Relaxed structures from a DFT study of the aqueous cleavage of the Si-H bond of Si(GeH3)3-H (a cluster model of SiGe) by water; 3 further explicit waters

They can include metastable forms and fragments. Learned potentials proposed many of the starting structures.

The reactants' complex (3 Ge, 18 H, 4 O and 1 Si atoms, singlet), relaxed in B3LYP-D4 in a continuum of water:
26
pbc="F F F"
Ge 2.406 -0.018 -1.003
Si 0.045 0.157 -1.341
Ge -0.506 -0.395 -3.6
Ge -0.685 2.378 -0.836
H -0.643 -0.794 -0.429
O 1.133 -1.892 2.083
O 0.734 0.805 2.475
O -1.982 0.469 2.261
O -1.595 -2.235 1.926
H 2.824 -1.49 -0.794
H 3.172 0.531 -2.225
H 2.851 0.785 0.237
H -0.049 -1.826 -3.956
H -2.027 -0.303 -3.846
H 0.195 0.584 -4.565
H -0.459 3.312 -2.043
H 0.091 2.958 0.366
H -2.19 2.397 -0.487
H 0.986 -0.132 2.284
H 1.532 -2.133 1.233
H -1.019 0.696 2.298
H 1.131 1.325 1.76
H -1.833 -1.282 2.05
H -2.316 0.908 1.464
H 0.173 -2.111 1.992
H -1.971 -2.692 2.694

The products' complex (3 Ge, 18 H, 4 O and 1 Si atoms, singlet), relaxed in B3LYP-D4 in a continuum of water:
26
pbc="F F F"
Ge -0.769 1.293 1.253
Si -0.83 -0.815 0.108
Ge -2.671 -0.836 -1.428
Ge -1.039 -2.582 1.706
H -0.65 3.003 -2.943
O 2.969 1.633 0.413
O 1.649 1.037 -1.922
O 2.789 -1.05 1.057
O 0.618 -1.09 -0.689
H -0.558 2.468 0.275
H -2.101 1.531 1.999
H 0.372 1.335 2.294
H -2.537 0.291 -2.475
H -2.755 -2.18 -2.186
H -4.001 -0.628 -0.672
H -2.353 -2.431 2.499
H -1.046 -3.964 1.019
H 0.136 -2.552 2.708
H 2.12 1.376 -1.12
H 2.376 2.121 1.005
H -1.065 2.415 -2.693
H 0.962 1.695 -2.115
H 2.448 -1.249 1.942
H 2.945 0.703 0.748
H 0.968 -0.329 -1.237
H 2.022 -1.194 0.455

An intermediate (3 Ge, 18 H, 4 O and 1 Si atoms, singlet), relaxed in B3LYP-D4 in a continuum of water:
26
pbc="F F F"
Ge -0.078 -0.284 1.84
Si -1.126 0.661 -0.094
Ge -0.178 2.69 -0.942
Ge -2.599 2.13 1.526
H -2.441 0.187 -0.616
O 0.04 -3.067 -0.702
O -0.206 -0.475 -1.241
O 2.441 -0.446 -1.217
O 2.529 -2.853 -0.605
H 0.388 0.852 2.783
H -1.086 -1.133 2.655
H 1.154 -1.192 1.591
H -1.262 3.689 -1.417
H 0.807 2.511 -2.13
H 0.611 3.414 0.177
H -3.47 1.337 2.574
H -1.994 3.253 2.45
H -3.725 2.942 0.779
H -0.154 -2.099 -0.888
H -0.352 -3.252 0.166
H -0.507 -0.397 -2.162
H 1.437 -0.363 -1.238
H 2.738 0.133 -0.498
H 1.489 -3.047 -0.621
H 2.948 -3.374 -1.312
H 2.594 -1.817 -0.862
